Relaxed structures from a DFT study of In on Zn's site next to Mg on Zn's site in ZnO (P63mc)

They can include metastable forms, forms that only their symmetry keeps from distorting, and reference structures, such as a clean host or a free molecule. Many lattices were held, and may come from another functional. Learned potentials proposed many of the starting structures, and made any amorphous part.

A supercell with the defect (1 In, 1 Mg, 70 O and 68 Zn atoms, charge +1), relaxed in r2SCAN:
140
Lattice="0 11.2078 -5.2115 8.0885 -8.4059 -5.2115 -8.0885 -8.4059 -5.2115" pbc="T T T"
O -0.005 -9.368 -13.672
O -0.078 -3.69 -13.688
In 1.617 -4.672 -13.063
Zn -0.039 -7.532 -13.029
Zn -1.688 -4.68 -13.023
Zn -3.243 -1.866 -13.032
Zn -0.028 -1.799 -13.022
Zn 3.263 -1.798 -13.023
O -0.004 -13.053 -11.059
O -1.62 -10.264 -11.059
O 1.618 -10.264 -11.058
O 0.007 -7.466 -11.064
O 3.229 -7.466 -11.063
O -1.604 -4.672 -11.057
O -3.219 -1.878 -11.055
O 0.008 -1.874 -11.055
O 3.228 -1.874 -11.056
O -4.844 0.924 -11.051
O -1.607 0.93 -11.051
O 1.618 0.927 -11.055
O 4.842 0.93 -11.051
O -3.233 -7.464 -11.048
O 1.618 -4.672 -10.995
Zn -0.036 -14.917 -10.498
Mg -6.471 1.822 -10.495
Zn -1.63 -12.126 -10.431
Zn 1.618 -12.128 -10.433
Zn -0.003 -9.345 -10.425
Zn 1.618 -6.583 -10.379
Zn -1.616 -6.54 -10.42
Zn -3.235 -3.742 -10.426
Zn -0.036 -3.711 -10.373
Zn 3.273 -3.712 -10.374
Zn -4.841 -0.951 -10.441
Zn -1.616 -0.933 -10.417
Zn 1.618 -0.929 -10.409
Zn 4.85 -0.932 -10.417
Zn -3.225 1.857 -10.433
Zn 0.007 1.865 -10.416
Zn 3.228 1.865 -10.416
Zn 6.461 1.857 -10.433
O -1.636 -12.124 -8.454
O 1.617 -12.149 -8.45
O 0.003 -9.339 -8.452
O 3.232 -9.338 -8.452
O -6.471 -3.741 -8.453
O -3.223 -3.743 -8.451
O 6.459 -3.744 -8.451
O -4.848 -0.962 -8.46
O -6.47 1.784 -8.507
O -4.777 4.717 -8.477
O -3.232 -9.333 -8.448
O -4.854 -6.538 -8.42
O -1.607 -6.537 -8.447
O 1.618 -6.536 -8.427
O 4.843 -6.537 -8.448
O 0.003 -3.729 -8.421
O 3.233 -3.73 -8.422
O -1.611 -0.933 -8.442
O 1.618 -0.932 -8.438
O 4.847 -0.932 -8.443
O -3.241 1.87 -8.447
O 0.004 1.865 -8.439
O 3.233 1.865 -8.439
O 6.478 1.87 -8.447
O -1.594 4.677 -8.449
O 1.617 4.671 -8.441
O 4.83 4.676 -8.449
Zn -4.836 -10.28 -7.821
Zn -1.619 -10.259 -7.815
Zn 1.619 -10.268 -7.818
Zn 4.853 -10.258 -7.816
Zn -3.222 -7.471 -7.826
Zn 0 -7.479 -7.806
Zn 3.237 -7.477 -7.805
Zn -4.849 -4.656 -7.833
Zn -1.614 -4.677 -7.806
Zn 1.616 -4.669 -7.796
Zn 4.851 -4.678 -7.806
Zn -6.47 -1.881 -7.824
Zn -3.223 -1.881 -7.823
Zn 0.005 -1.857 -7.792
Zn 3.23 -1.858 -7.794
Zn 6.456 -1.881 -7.823
Zn -4.812 0.875 -7.818
Zn -1.61 0.934 -7.814
Zn 1.619 0.933 -7.799
Zn 4.846 0.934 -7.813
Zn -3.166 3.727 -7.814
Zn 0.013 3.73 -7.81
Zn 3.218 3.73 -7.81
Zn -1.61 6.543 -7.819
Zn 1.619 6.538 -7.82
O -6.471 -7.483 -5.765
O -3.218 -7.479 -5.842
O 0.006 -7.479 -5.834
O 3.23 -7.479 -5.835
O 6.454 -7.479 -5.843
O -1.615 -4.67 -5.834
O 1.618 -4.673 -5.828
O 4.851 -4.67 -5.835
O -4.849 -4.647 -5.848
O -3.233 -1.857 -5.848
O 0.006 -1.862 -5.819
O 3.229 -1.862 -5.819
O -1.619 0.942 -5.836
O 1.618 0.932 -5.82
O -3.248 3.734 -5.847
O -0.003 3.73 -5.833
O 3.238 3.729 -5.833
O -1.633 6.528 -5.844
O 1.618 6.535 -5.843
O -0.009 9.33 -5.84
Zn -4.817 -6.511 -5.287
Zn -1.602 -6.537 -5.215
Zn 1.618 -6.539 -5.205
Zn 4.839 -6.537 -5.215
Zn -3.223 -3.72 -5.22
Zn 0.003 -3.735 -5.208
Zn 3.233 -3.735 -5.207
Zn -4.85 -0.937 -5.214
Zn -1.617 -0.929 -5.213
Zn 1.618 -0.928 -5.173
Zn 4.852 -0.928 -5.212
Zn -3.237 1.866 -5.21
Zn 0.002 1.866 -5.197
Zn 3.235 1.866 -5.195
Zn -1.617 4.665 -5.215
Zn 1.618 4.67 -5.22
Zn -0.011 7.455 -5.23
O -3.217 -3.717 -3.243
O 0.003 -3.735 -3.233
O 3.234 -3.736 -3.233
O -1.621 -0.927 -3.237
O 1.618 -0.926 -3.184
O 0.002 1.868 -3.21
Zn -0.018 -1.875 -2.611
Zn -1.629 0.935 -2.615
Zn 1.619 0.947 -2.576
Zn -0.004 3.75 -2.619
